Relaxed surfaces of CaGe2O5 (Pbcn)

Miller indices refer to the conventional cell with roughly a = 13.7 Å, b = 5.4 Å, c = 9.6 Å. A slab's termination, or an adsorbate's site, needn't be the most stable one. Unless it was free, the lattice is the bulk crystal's, which may come from another functional.

A (011) slab (40 Ca, 80 Ge and 200 O atoms), relaxed in r2SCAN with the first 96 atoms held:
320
Lattice="11.0498 0 0 0 13.6272 0 0 0 39.9614" pbc="T T F"
Ge 0.191 2.393 16.7
O 3.417 7.882 16.706
Ge 5.685 2.393 16.757
O 6.232 8.146 16.863
Ca 0.639 12.495 16.945
O 3.712 12.362 16.971
Ca 6.131 12.495 17.006
O 0.572 8.146 17.107
O 8.699 12.558 17.145
O 9.081 8.079 17.254
O 4.602 3.757 17.373
Ge 1.639 4.912 17.391
O 1.686 3.173 17.463
O 10.342 10.571 17.492
O 7.126 3.173 17.616
Ge 7.04 4.912 17.614
Ge 2.146 8.715 17.671
O 2.06 10.454 17.669
O 9.894 3.057 17.793
O 7.5 10.454 17.822
Ge 7.548 8.715 17.894
O 4.585 9.87 17.912
O 0.106 5.548 18.031
O 0.487 1.069 18.14
O 8.614 5.481 18.178
Ca 3.056 1.132 18.279
Ca 8.547 1.132 18.34
O 5.474 1.265 18.314
O 2.954 5.481 18.422
Ge 3.502 11.234 18.528
O 5.77 5.745 18.579
Ge 8.995 11.234 18.585
Ge 9.95 4.42 19.038
O 2.125 12.558 19.045
Ge 4.393 4.42 19.095
O 4.941 12.295 19.201
Ca 4.839 7.946 19.344
Ca 10.398 7.946 19.283
O 2.421 8.079 19.309
O 10.331 12.295 19.445
O 7.408 7.882 19.483
O 7.789 12.362 19.592
Ge 0.347 1.902 19.729
O 3.31 3.057 19.711
O 0.395 3.641 19.801
O 9.051 9.87 19.83
Ge 5.749 1.902 19.952
O 5.835 3.641 19.954
O 0.769 9.986 20.007
Ge 0.855 11.725 20.009
O 8.603 3.757 20.132
O 6.209 9.986 20.16
Ge 6.256 11.725 20.232
O 3.293 10.571 20.25
O 9.864 1.265 20.369
O 7.323 1.333 20.516
O 10.246 5.745 20.478
Ca 1.764 5.681 20.618
O 4.183 5.548 20.652
Ca 7.256 5.681 20.678
O 1.663 1.333 20.761
O 4.479 1.069 20.917
Ge 2.21 9.207 20.867
Ge 7.704 9.207 20.923
Ge 3.102 2.393 21.433
Ge 8.658 2.393 21.376
O 0.834 7.882 21.383
O 3.65 8.146 21.539
O 1.129 12.362 21.648
Ca 9.106 12.495 21.621
Ca 3.548 12.495 21.682
O 9.04 8.146 21.783
O 6.116 12.558 21.821
O 6.498 8.079 21.931
O 2.019 3.757 22.049
O 10.153 3.173 22.139
Ge 10.106 4.912 22.067
O 7.759 10.571 22.168
O 4.544 3.173 22.292
Ge 4.458 4.912 22.29
Ge 10.613 8.715 22.347
O 10.527 10.454 22.346
O 7.312 3.057 22.47
O 4.918 10.454 22.499
Ge 4.965 8.715 22.571
O 2.002 9.87 22.589
O 8.573 5.548 22.707
O 8.954 1.069 22.816
O 6.031 5.481 22.854
Ca 0.473 1.132 22.956
Ca 5.964 1.132 23.016
O 2.892 1.265 22.99
O 0.371 5.481 23.099
Ge 0.919 11.234 23.205
O 3.187 5.745 23.255
Ge 6.413 11.234 23.261
O 6.06 8.031 7.432
O 1.975 7.876 7.608
Ca 3.974 8.654 7.859
O 3.926 10.989 7.885
Ca 5.623 12.478 7.973
O 7.058 10.63 8.12
Ge 7.267 8.772 8.321
O 9.012 9.213 8.33
O 5.825 0.94 8.73
O 3.243 5.698 8.688
Ge 1.741 6.754 8.847
O 10.301 1.125 8.92
O 10.06 11.774 9.014
O 8.557 5.738 9.115
Ge 8.542 10.904 9.146
O 0.23 5.982 9.235
Ca 8.127 1.028 9.4
O 5.085 3.503 9.439
Ge 3.265 11.159 9.465
O 1.803 12.086 9.759
O 7.367 12.474 9.785
Ge 3.846 4.633 9.908
Ge 9.5 4.557 9.914
Ca 9.839 7.706 9.853
O 7.38 8.072 10.003
Ge 5.249 1.853 10.086
O 10.922 3.554 10.222
O 3.183 9.611 10.224
O 4.455 12.319 10.224
O 8.233 3.336 10.348
Ge 0.205 11.41 10.297
Ge 10.801 1.766 10.398
O 0.423 9.657 10.387
O 1.961 7.369 10.523
O 2.495 3.849 10.686
O 6.014 10.126 10.666
O 8.624 10.399 10.845
O 3.778 1.322 10.927
Ge 6.051 11.834 10.865
Ca 7.007 5.952 10.969
O 4.652 5.601 11.202
O 6.57 1.614 11.3
O 1.188 1.369 11.405
Ge 1.869 8.992 11.425
O 9.392 1.208 11.494
Ca 1.021 5.502 11.512
O 9.611 5.63 11.457
Ge 7.35 9.205 11.541
O 11.037 12.458 11.679
Ge 2.664 2.478 11.94
Ca 2.39 12.976 11.929
Ge 8.101 2.549 12.048
O 8.766 8.107 12.23
O 6.128 7.98 12.29
Ca 8.86 12.256 12.438
O 6.4 12.569 12.396
O 1.805 10.611 12.541
O 4.231 3.243 12.583
O 0.618 8.039 12.57
O 3.136 8.286 12.622
O 7.108 3.981 12.669
Ge 4.223 4.964 12.831
O 9.63 3.294 12.851
O 1.363 3.312 12.995
Ge 4.727 8.814 13.014
O 4.75 10.556 12.996
Ge 9.542 5.005 13.116
O 10.2 10.384 13.083
Ge 10.141 8.644 13.176
O 7.353 10.136 13.162
O 2.659 5.629 13.348
Ca 5.537 1.133 13.42
O 2.98 1.183 13.428
O 7.903 1.425 13.594
Ca 10.958 1.576 13.616
O 0.052 5.56 13.757
Ge 0.648 11.056 13.889
Ge 6.146 11.34 13.901
O 5.412 5.511 13.962
O 8.283 5.858 14.006
Ge 1.49 4.485 14.402
Ge 6.91 4.484 14.45
O 4.845 12.648 14.504
Ca 1.967 7.872 14.58
Ca 7.392 8.078 14.572
O 1.917 12.286 14.58
O 7.589 12.378 14.59
O 5.005 8.15 14.662
O 10.005 7.91 14.815
O 10.437 12.314 14.772
O 5.9 3.031 15.018
Ge 2.901 1.905 15.068
O 2.983 3.641 15.054
O 8.401 3.696 15.237
O 0.675 9.832 15.187
Ge 8.235 1.948 15.262
O 3.391 10.055 15.32
Ge 3.488 11.789 15.271
O 0.142 3.696 15.419
O 8.846 10.017 15.462
O 5.968 10.557 15.574
Ge 8.906 11.755 15.554
O 1.354 1.258 15.667
O 9.835 1.367 15.794
O 1.802 5.742 15.825
O 6.745 5.561 16.018
Ca 9.823 5.786 16.044
O 4.192 1.354 16.117
Ca 4.397 5.81 16.094
Ge 4.814 9.246 16.179
Ge 10.297 9.199 16.242
O 7.045 1.079 16.278
Ge 7.356 4.429 23.719
O 10.608 12.549 23.683
Ge 1.79 4.382 23.782
O 2.412 12.274 23.844
Ca 2.207 7.817 23.867
Ca 7.83 7.841 23.917
O 10.909 8.067 23.943
O 4.801 7.886 24.136
O 7.819 12.26 24.168
O 5.249 12.369 24.294
Ge 8.747 1.873 24.408
O 0.636 3.07 24.388
O 8.807 3.611 24.5
O 6.461 9.931 24.543
O 3.213 3.572 24.641
Ge 3.116 1.838 24.691
O 9.252 9.931 24.724
Ge 9.419 11.679 24.699
O 5.929 3.795 24.774
O 3.621 9.986 24.908
O 0.703 10.596 24.943
Ge 3.703 11.722 24.894
O 7.649 5.717 25.146
O 7.217 1.313 25.189
O 1.599 5.477 25.299
O 10.065 1.249 25.371
O 4.687 1.341 25.381
Ca 10.262 5.549 25.39
Ca 4.637 5.756 25.381
O 1.759 0.98 25.457
Ge 10.743 9.144 25.512
Ge 5.114 9.142 25.559
O 9.371 7.769 25.956
O 1.191 8.116 25.999
Ge 0.457 2.287 26.061
Ge 5.956 2.571 26.072
O 6.552 8.067 26.204
Ca 6.696 12.051 26.346
O 9.75 12.203 26.367
O 3.624 12.445 26.533
Ca 1.067 12.494 26.541
O 3.944 7.998 26.613
O 10.301 3.492 26.799
Ge 7.512 4.983 26.785
Ge 8.111 8.622 26.846
O 7.454 3.243 26.878
Ge 1.877 4.814 26.947
O 1.853 3.071 26.965
O 5.241 10.316 26.966
Ge 2.381 8.663 27.131
O 8.023 10.334 27.111
O 3.468 5.341 27.34
O 10.546 9.646 27.292
O 4.799 3.016 27.42
O 5.986 5.589 27.391
O 2.373 10.385 27.379
Ca 8.793 1.371 27.523
O 0.203 1.059 27.565
O 8.888 5.52 27.731
O 0.476 5.648 27.672
Ge 9.552 11.079 27.913
Ca 4.214 0.652 28.032
Ge 3.94 11.149 28.021
O 6.617 1.169 28.282
Ge 10.303 4.422 28.42
Ca 5.583 8.126 28.449
Ge 4.735 4.636 28.537
O 8.042 7.997 28.505
O 8.262 12.419 28.467
O 5.415 12.258 28.557
O 0.033 12.013 28.662
O 1.951 8.026 28.76
Ca 10.647 7.675 28.993
O 2.826 12.305 29.035
Ge 0.553 1.793 29.097
O 9.03 3.228 29.117
O 0.59 3.501 29.295
O 4.109 9.778 29.275
O 4.643 6.258 29.439
O 6.18 3.97 29.575
O 9.42 10.291 29.613
Ge 6.852 11.862 29.564
O 2.149 1.308 29.738
Ge 6.399 2.217 29.664
O 3.42 4.016 29.738
O 6.731 10.073 29.739
Ge 1.355 11.774 29.875
O 10.274 5.555 29.958
Ge 8.154 9.07 30.047
Ca 7.814 5.921 30.109
Ge 2.757 8.994 30.054
O 10.287 1.153 30.176
O 4.801 1.541 30.202
Ge 3.339 2.469 30.496
O 1.519 10.124 30.523
Ca 9.527 12.6 30.561
O 6.373 7.646 30.727
Ge 9.112 2.723 30.816
O 9.096 7.889 30.847
O 7.593 1.853 30.947
O 7.352 12.502 31.042
Ge 4.862 6.873 31.114
O 0.779 12.687 31.232
O 3.361 7.929 31.273
O 8.642 4.414 31.631
Ge 10.387 4.855 31.641
O 10.596 2.997 31.842
Ca 0.981 1.149 31.988
O 2.678 2.638 32.076
Ca 2.629 4.973 32.102
O 4.629 5.751 32.354
O 0.543 5.597 32.529

A (211) slab (24 Ca, 48 Ge and 120 O atoms), relaxed in r2SCAN with the first 76 atoms held:
192
Lattice="11.0498 0 0 5.1653 16.5279 0 0 0 26.9209" pbc="T T F"
Ge 4.065 12.767 11.329
O 3.417 0.413 11.366
O 3.351 2.926 11.422
Ge 9.559 12.735 11.376
O 8.119 13.99 11.422
O 8.792 2.84 11.548
O 5.56 11.693 11.517
O 6.232 0.543 11.644
O 11 11.606 11.643
Ge 4.793 1.797 11.689
Ge 10.287 1.765 11.736
O 10.935 14.119 11.7
O 0.572 0.404 11.845
O 9.081 0.265 11.929
O 13.768 11.602 11.855
O 5.876 3.27 11.953
O 7.524 5.286 12.063
O 4.708 5.592 12.084
Ge 13.824 9.773 12.11
Ge 8.267 9.741 12.156
O 1.864 5.147 12.265
Ge 3.437 4.359 12.408
O 10.372 5.12 12.424
O 3.07 7.866 12.548
Ge 2.146 0.554 12.632
Ge 8.839 4.233 12.592
Ca 5.638 7.839 12.698
Ca 11.13 7.805 12.748
Ge 7.548 0.428 12.816
O 8.057 7.93 12.802
O 4.269 9.984 13.18
O 9.709 9.897 13.306
O 9.348 12.784 13.298
Ca 6.93 12.913 13.345
O 4.361 13.045 13.266
O 12.477 9.701 13.387
O 7.184 10.517 13.436
Ca 12.421 12.879 13.395
O 4.585 1.37 13.485
O 10.342 2.185 13.534
Ca 15.563 15.535 13.526
O 2.06 1.989 13.615
Ca 10.005 15.501 13.576
O 7.586 15.63 13.623
O 7.5 1.902 13.741
O 12.573 15.37 13.655
O 3.712 3.957 14.119
Ge 4.221 11.459 14.105
Ca 6.131 4.047 14.222
Ca 11.689 4.081 14.172
Ge 2.93 7.654 14.329
Ge 9.623 11.332 14.289
O 8.699 4.02 14.373
O 12.447 6.767 14.497
Ge 8.332 7.527 14.513
O 9.905 6.739 14.656
Ge 3.502 2.146 14.764
Ge 8.995 2.114 14.811
O 7.061 6.295 14.837
O 4.245 6.601 14.858
O 5.893 8.616 14.968
O 13.738 11.621 14.992
O 9.051 0.285 15.066
O 11.197 11.482 15.076
Ge 6.976 10.089 15.231
Ge 12.532 10.121 15.185
O 5.999 14.295 15.221
O 0.769 0.28 15.278
O 5.537 11.344 15.277
O 6.209 0.193 15.404
O 2.977 9.047 15.372
O 8.418 8.96 15.499
O 8.815 14.424 15.499
Ge 7.376 15.679 15.545
O 8.352 11.473 15.555
Ge 12.869 15.647 15.592
O 4.412 12.712 6.968
O 7.595 5.427 7.195
O 6.189 5.903 7.242
O 5.886 2.988 7.432
O 11.994 5.446 7.4
O 8.725 2.777 7.752
O 3.119 3.037 7.851
Ge 7.327 3.85 7.947
Ca 9.108 9.327 8.039
Ca 13.845 13.897 7.97
O 11.624 2.705 8.083
Ge 1.708 4.076 8.145
O 10.04 7.408 8.233
Ge 10.745 12.401 8.304
Ge 5.265 12.285 8.387
O 12.965 7.767 8.543
O 7.441 8.177 8.467
Ge 11.582 6.785 8.606
Ge 6.09 7.147 8.571
O 4.475 7.654 8.559
Ca 3.199 9.46 8.593
Ge 4.661 3.107 8.726
O 5.5 10.552 8.768
Ge 10.065 2.962 8.909
O 10.757 10.613 8.946
O 6.744 13.047 8.886
O 12.333 12.828 9.222
O 12.234 15.493 9.374
O 7.308 15.675 9.353
O 14.979 12.669 9.511
O 10.135 4.545 9.629
O 4.718 4.592 9.624
O 9.736 13.231 9.568
O 4.992 1.649 9.694
O 7.215 3.801 9.688
Ca 1.61 1.262 9.757
O 10.01 1.426 9.783
O 1.95 4.678 9.758
Ca 7.596 1.243 9.906
Ca 9.6 15.585 9.863
O 6.459 6.425 10.173
Ca 8.777 6.839 10.173
Ge 6.81 14.243 10.211
Ca 3.191 6.715 10.285
O 11.407 6.542 10.454
Ge 12.279 14.118 10.484
Ge 5.594 10.25 10.551
O 4.052 9.366 10.7
Ge 10.991 10.169 10.657
O 12.523 9.328 10.831
Ge 6.112 4.764 10.897
O 9.702 8.943 10.945
Ge 11.56 4.759 10.972
O 6.817 9.159 11.097
O 11.588 2.939 11.186
O 8.432 11.289 11.165
O 5.364 14.23 11.213
O 13.723 14.048 11.448
O 14.261 14.366 15.473
O 11.231 8.948 15.735
O 11.571 14.184 15.708
O 3.337 0.597 15.756
O 4.952 2.727 15.824
Ge 11.259 7.128 15.949
O 2.067 2.943 15.976
Ge 5.657 7.123 16.024
O 10.295 2.559 16.089
O 7.717 2.521 16.221
Ge 0.778 1.717 16.264
Ge 6.175 1.636 16.37
Ge 4.656 14.297 16.437
O 11.412 5.345 16.466
Ca 8.578 5.171 16.636
Ca 2.992 5.047 16.748
O 5.31 5.461 16.748
Ge 10.124 14.172 16.71
Ca 4.173 10.643 17.015
O 12.809 10.46 17.138
Ca 7.334 12.829 17.058
O 9.819 7.209 17.163
O 4.554 8.085 17.233
O 6.777 10.237 17.227
Ca 10.159 10.624 17.164
O 7.051 7.294 17.297
O 12.684 7.342 17.292
O 7.198 15.184 17.353
O 13.005 15.746 17.41
O 4.7 12.922 17.547
O 9.626 12.739 17.568
O 15.651 15.586 17.698
O 1.012 1.273 17.975
Ge 12.753 8.925 18.012
O 10.191 15.367 18.034
O 6.269 1.334 18.153
Ge 7.108 8.779 18.195
Ca 8.57 2.426 18.328
Ge 5.679 4.74 18.35
Ge 11.237 5.102 18.315
O 9.853 4.119 18.378
O 7.294 4.232 18.362
O 4.328 3.709 18.454
Ge 11.669 16.129 18.534
Ge 6.19 16.014 18.617
O 1.729 4.478 18.688
Ge 10.061 7.811 18.775
O 11.195 9.182 18.838
Ca 2.661 2.559 18.882
Ge 4.442 8.036 18.974
Ca 14.139 14.517 18.951
O 8.65 8.849 19.07
O 3.044 9.11 19.169
O 10.825 6.44 19.521
O 5.883 8.898 19.489
O 5.58 5.983 19.679
O 4.174 6.46 19.726
O 12.522 15.703 19.953
